Relaxed structures: P-6m2 WN(10-10) on Fm-3m BaS(100)

5 cells of WN(10-10) on 2 of BaS(100), with [1-21-6] along [001]; the film is strained by +0.4% and −1.1% in the plane and +0.5% along its normal. The learned potential PET-MAD placed the film on the substrate, for up to three pairs of terminations. DFT then relaxed up to 6 Å on each side of the interface, with the rest of the substrate held and the rest of the film rigid, and the same atoms of each slab alone.

The strained slab of P-6m2 WN(10-10) alone (25 N and 25 W atoms), relaxed in r2SCAN+rVV10:
50
Lattice="4.517 4.517 0 -4.517 4.517 0 0 0 24" pbc="T T F"
N 2.235 2.266 6.738
N -0.475 3.169 6.738
N -3.185 4.072 6.738
N 3.139 4.976 6.738
N 0.429 5.879 6.738
W 0.431 1.361 7.452
W 1.334 4.072 7.452
W -1.376 4.975 7.452
W 2.238 6.782 7.452
W -0.472 7.685 7.452
N 0.879 2.718 9.111
N -1.831 3.621 9.111
N 4.492 4.524 9.111
N 1.782 5.428 9.111
N -0.928 6.331 9.111
W -0.929 1.815 9.889
W 2.685 3.621 9.889
W -0.025 4.525 9.889
W -2.735 5.428 9.889
W 0.878 7.235 9.89
N 2.234 2.265 11.549
N -0.476 3.168 11.549
N -3.186 4.071 11.549
N 3.138 4.975 11.549
N 0.427 5.878 11.549
W 0.427 1.361 12.375
W 1.331 4.071 12.375
W -1.379 4.975 12.375
W 2.234 6.782 12.375
W -0.476 7.685 12.375
N 0.88 2.719 14.015
N -1.83 3.623 14.015
N 4.494 4.526 14.015
N 1.784 5.429 14.015
N -0.927 6.333 14.015
W -0.928 1.816 14.862
W 2.686 3.623 14.862
W -0.024 4.526 14.862
W -2.735 5.43 14.862
W 0.879 7.236 14.862
N 2.235 2.265 16.519
N -0.475 3.169 16.519
N -3.185 4.072 16.519
N 3.139 4.975 16.519
N 0.428 5.879 16.519
W 0.428 1.361 17.237
W 1.332 4.071 17.237
W -1.378 4.975 17.237
W 2.235 6.782 17.237
W -0.475 7.685 17.237
